Relaxed surfaces of CaPt4Ba (F-43m)

Miller indices refer to the conventional cell with roughly a = 7.7 Å. A slab's termination, or an adsorbate's site, needn't be the most stable one. Unless it was free, the lattice is the bulk crystal's, which may come from another functional.

A (100) slab (8 Ba, 8 Ca and 32 Pt atoms), relaxed in PBEsol:
48
Lattice="7.7572 0 0 0 7.7572 0 0 0 31.3144" pbc="T T F"
Ca 0 0 8.311
Pt 4.962 0.794 9.04
Pt 6.963 2.795 9.04
Pt 0.794 4.962 9.04
Pt 2.795 6.963 9.04
Ba 2.363 2.363 9.146
Ba 5.394 5.394 9.146
Pt 6.821 0.936 10.935
Pt 4.896 2.861 10.88
Pt 2.861 4.896 10.88
Pt 0.936 6.821 10.935
Ca 3.879 0 11.697
Ca 0 3.879 11.697
Pt 2.899 2.899 12.732
Pt 4.858 4.858 12.732
Pt 1.003 1.003 12.765
Pt 6.755 6.755 12.765
Ba 5.818 1.939 13.74
Ba 1.939 5.818 13.74
Pt 2.919 0.985 14.684
Pt 0.985 2.919 14.684
Pt 6.773 4.838 14.684
Pt 4.838 6.773 14.684
Ca 0 0 15.646
Ca 3.879 3.879 15.668
Pt 4.863 0.96 16.63
Pt 6.798 2.894 16.63
Pt 0.96 4.863 16.63
Pt 2.894 6.798 16.63
Ba 1.939 1.939 17.575
Ba 5.818 5.818 17.575
Pt 4.881 2.876 18.549
Pt 2.876 4.881 18.549
Pt 6.778 0.979 18.582
Pt 0.979 6.778 18.582
Ca 3.879 0 19.618
Ca 0 3.879 19.618
Pt 1.017 1.017 20.434
Pt 2.943 2.943 20.38
Pt 4.814 4.814 20.38
Pt 6.74 6.74 20.434
Ba 6.242 1.515 22.168
Ba 1.515 6.242 22.168
Pt 3.084 1.083 22.274
Pt 1.083 3.084 22.274
Pt 6.674 4.673 22.274
Pt 4.673 6.674 22.274
Ca 3.879 3.879 23.004

A (111) slab (6 Ba, 6 Ca and 24 Pt atoms), relaxed in PBEsol with the first 14 atoms held:
36
Lattice="5.4852 0 0 0 9.5006 0 0 0 29.2358" pbc="T T F"
Pt 2.743 1.583 12.379
Pt 0 6.334 12.379
Ca 0 3.167 12.933
Ca 2.743 7.917 12.933
Pt 1.376 0.795 14.61
Pt 4.109 0.795 14.61
Pt 2.743 3.161 14.61
Pt 1.366 5.545 14.61
Pt 4.119 5.545 14.61
Pt 0 7.912 14.61
Ba 0 3.167 16.291
Ba 2.743 7.917 16.291
Pt 0 0 16.857
Pt 2.743 4.75 16.857
Pt 0 3.129 8.015
Ca 2.743 4.435 8.491
Ca 0 0.184 8.626
Pt 0 4.778 10.135
Pt 1.383 7.154 10.135
Pt 4.102 7.154 10.135
Pt 1.364 2.357 10.195
Pt 4.121 2.357 10.195
Pt 2.743 9.466 10.16
Ba 2.743 4.782 11.82
Ba 0 9.467 11.864
Ca 0 6.342 17.434
Ca 2.743 1.579 17.489
Pt 1.373 3.986 19.037
Pt 4.112 3.986 19.037
Pt 0 1.555 19.059
Pt 2.743 6.367 19.055
Pt 1.38 8.688 19.075
Pt 4.105 8.688 19.075
Ba 0 6.282 20.941
Ba 2.743 1.663 21.062
Pt 0 3.173 21.204

A (311) slab (5 Ba, 5 Ca and 20 Pt atoms), relaxed in PBEsol with the first 11 atoms held:
30
Lattice="5.4852 0 0 -2.7426 9.0961 0 0 0 26.6183" pbc="T T F"
Pt 2.743 5.783 11.702
Ca 2.743 0.827 12.578
Pt 1.376 3.723 12.867
Pt 4.109 3.723 12.867
Pt 2.743 8.272 12.875
Ba 0 6.615 13.162
Pt 0 1.648 14.041
Ca 2.743 5.788 14.917
Pt 0 4.138 15.214
Pt -1.376 8.684 15.206
Pt 1.376 8.684 15.206
Ba 2.74 5.552 7.858
Ca 0 0.139 8.054
Pt -0.001 7.396 8.272
Pt 1.317 2.872 8.378
Pt 4.165 2.872 8.377
Pt 2.742 0.795 9.419
Ca -0.001 5.006 10.193
Pt -1.379 7.837 10.534
Pt 1.379 7.838 10.534
Pt 2.743 3.33 10.592
Ba 0 1.671 10.905
Ba 2.742 2.463 15.437
Pt -0.003 6.668 16.42
Ca 0.001 1.894 17.426
Pt 1.396 4.606 17.435
Pt 4.089 4.603 17.433
Pt 2.745 0.089 17.468
Ba 2.743 7.361 18.229
Pt 2.743 2.504 18.387

A (331) slab (6 Ba, 6 Ca and 24 Pt atoms), relaxed in PBEsol with the first 14 atoms held:
36
Lattice="5.4852 0 0 2.7426 11.9546 0 0 0 26.2513" pbc="T T F"
Pt 5.485 3.771 11.233
Ca 5.485 8.809 11.459
Pt 1.376 5.981 12.126
Pt 4.109 5.981 12.126
Pt 5.485 11.952 12.132
Ba 2.743 3.146 12.794
Pt 2.743 8.175 13.012
Ca 5.485 1.258 13.239
Pt 5.485 4.402 13.912
Pt 4.119 10.385 13.905
Pt 6.852 10.385 13.905
Ba 5.485 7.55 14.574
Pt 2.743 0.625 14.792
Ca 2.743 5.663 15.018
Ca 5.486 0.126 8.165
Pt 5.486 3.243 8.659
Ba 5.484 6.393 8.797
Pt 4.106 9.215 8.82
Pt 6.864 9.214 8.819
Pt 5.486 11.374 9.48
Ca 2.742 4.079 9.61
Pt 2.742 7.483 10.342
Pt 1.362 1.565 10.367
Pt 4.123 1.565 10.367
Ba 2.742 10.698 11.111
Pt 2.742 8.832 15.628
Pt 1.383 2.866 15.653
Pt 4.101 2.866 15.652
Pt 5.484 5.005 16.521
Ba 5.485 0.141 16.792
Ca 5.485 9.865 17.142
Pt 4.106 7.107 17.313
Pt 6.864 7.106 17.313
Pt 2.742 1.17 17.358
Pt 2.742 9.259 18.188
Ba 2.741 4.28 18.272

A (111) slab (3 Ba, 3 Ca and 12 Pt atoms), relaxed in PBEsol with the first 8 atoms held:
18
Lattice="5.4852 0 0 -2.7426 4.7503 0 0 0 28.6819" pbc="T T F"
Pt 2.743 1.583 11.825
Ca 0 3.167 12.379
Pt 1.376 0.795 14.056
Pt 4.109 0.795 14.056
Pt 2.743 3.161 14.056
Ba 0 3.167 15.738
Pt 0 0 16.303
Ca 2.743 1.583 16.857
Ca 0 0 8.197
Pt -1.357 2.384 9.582
Pt 1.357 2.384 9.582
Pt 0 4.733 9.582
Ba 0 0 11.332
Pt 0 1.576 18.476
Pt -1.378 3.963 18.476
Pt 1.378 3.963 18.476
Ba 2.743 1.583 20.608
Pt 0 3.167 20.621

A (311) slab (10 Ba, 10 Ca and 40 Pt atoms), relaxed in PBEsol with the first 18 atoms held:
60
Lattice="9.5006 0 0 3.1669 10.5033 0 0 0 27.4944" pbc="T T F"
Ba 6.334 0.955 11.7
Ba 7.917 6.206 11.7
Pt 1.578 2.389 12.578
Pt 3.161 7.64 12.578
Ca 6.334 3.819 13.454
Ca 7.917 9.071 13.454
Pt 8.712 1.675 13.743
Pt 9.501 4.292 13.743
Pt 10.295 6.927 13.743
Pt 11.084 9.543 13.743
Pt 3.961 1.67 13.751
Pt 5.545 6.922 13.751
Ba 3.167 4.774 14.039
Ba 4.75 10.026 14.039
Pt 6.328 0.957 14.917
Pt 7.912 6.208 14.917
Ca 1.583 2.387 15.793
Ca 3.167 7.639 15.793
Pt 11.073 5.233 8.293
Ba 1.223 2.218 8.51
Ba 3.038 7.893 8.749
Ca 6.501 6.599 8.844
Ca 4.818 1.438 8.894
Pt 5.54 9.826 9.124
Pt 7.829 1.868 9.225
Pt 8.674 4.549 9.192
Pt 3.882 4.551 9.16
Pt 9.475 7.156 9.202
Pt 10.25 9.862 9.231
Pt 6.283 3.86 10.213
Pt 7.877 9.056 10.273
Ca 0.039 0.022 11.118
Ca 1.631 5.197 11.08
Pt 3.155 0.486 11.416
Pt 3.949 3.095 11.409
Pt 8.72 3.097 11.447
Pt 4.741 5.747 11.4
Pt 5.515 8.361 11.399
Pt 10.313 8.351 11.454
Pt 8.728 0.229 16.023
Pt 10.325 5.483 16.023
Pt 3.936 0.274 16.087
Pt 4.704 2.844 16.096
Pt 5.51 5.531 16.098
Pt 6.29 8.106 16.083
Ba 7.879 3.358 16.296
Ba 9.465 8.602 16.415
Pt 4.774 10.057 17.226
Pt 3.191 4.731 17.275
Ca 6.521 0.928 18.235
Pt 11.163 6.715 18.239
Pt 11.922 9.238 18.239
Pt 9.503 1.439 18.279
Pt 5.608 4.032 18.339
Pt 10.299 4.045 18.283
Ca 8.118 6.124 18.257
Pt 7.156 9.291 18.341
Ba 3.03 1.957 19.1
Ba 4.673 7.177 19.073
Pt 7.917 3.347 19.259

A (310) slab (9 Ba, 9 Ca and 36 Pt atoms), relaxed in PBEsol:
54
Lattice="7.7572 0 0 0 12.2652 0 0 0 26.843" pbc="T T F"
Pt 2.811 6.148 8.228
Ba 1.859 11.137 8.237
Pt 0.904 1.889 8.665
Ca 0.077 5.06 8.663
Pt 1.084 8.042 8.709
Ba 5.545 2.11 8.906
Pt 2.879 3.696 9.285
Pt 6.832 9.86 9.297
Ca 4.125 8.407 9.538
Pt 4.87 5.42 9.769
Pt 4.85 11.494 9.803
Pt 2.901 1.212 10.364
Pt 6.81 7.336 10.357
Ca 7.705 0.059 10.99
Pt 0.925 3.039 11.02
Ba 1.978 6.164 11.095
Pt 0.985 9.223 11.057
Pt 6.783 4.861 11.543
Pt 2.856 11.056 11.568
Ca 4.001 3.589 12.059
Pt 4.843 0.638 12.164
Pt 4.902 6.742 12.193
Ba 5.784 9.834 12.221
Pt 6.74 2.436 12.774
Pt 2.949 8.619 12.795
Ba 1.945 1.227 13.421
Pt 0.959 4.269 13.42
Ca 7.716 7.359 13.421
Pt 0.959 10.449 13.423
Pt 2.949 6.1 14.048
Pt 6.74 0.017 14.069
Ba 5.784 4.884 14.622
Pt 4.843 1.815 14.679
Pt 4.902 7.976 14.65
Ca 4.001 11.129 14.784
Pt 2.856 3.662 15.275
Pt 6.783 9.857 15.3
Ba 1.978 8.555 15.748
Pt 0.985 5.495 15.786
Pt 0.925 11.679 15.823
Ca 7.705 2.394 15.853
Pt 2.901 1.241 16.479
Pt 6.81 7.382 16.486
Pt 4.85 3.224 17.04
Pt 4.87 9.298 17.074
Ca 4.125 6.311 17.305
Pt 6.832 4.858 17.546
Pt 2.879 11.022 17.558
Ba 5.545 0.344 17.937
Pt 1.084 6.676 18.134
Pt 0.904 0.564 18.178
Ca 0.077 9.659 18.18
Ba 1.859 3.581 18.606
Pt 2.811 8.57 18.615

A (110) slab (5 Ba, 5 Ca and 20 Pt atoms), relaxed in PBEsol:
30
Lattice="5.4852 0 0 0 7.7572 0 0 0 29.5032" pbc="T T F"
Pt 0 2.936 8.124
Ba 0 6.006 8.767
Ca 2.743 3.589 9.236
Pt 1.367 0.965 9.469
Pt 4.119 0.965 9.469
Pt 2.743 6.759 10.602
Pt 0 2.959 10.713
Pt 1.361 4.898 11.924
Pt 4.124 4.898 11.924
Ca 0 7.686 11.961
Ba 2.743 1.951 12.106
Pt 0 2.94 13.399
Pt 2.743 6.752 13.382
Pt 1.356 0.967 14.752
Pt 4.129 0.967 14.752
Ca 2.743 3.942 14.752
Ba 0 5.818 14.752
Pt 0 2.94 16.104
Pt 2.743 6.752 16.121
Ba 2.743 1.951 17.397
Ca 0 7.686 17.543
Pt 1.361 4.898 17.579
Pt 4.124 4.898 17.579
Pt 0 2.959 18.79
Pt 2.743 6.759 18.901
Pt 1.367 0.965 20.034
Pt 4.119 0.965 20.034
Ca 2.743 3.589 20.268
Ba 0 6.006 20.736
Pt 0 2.936 21.38
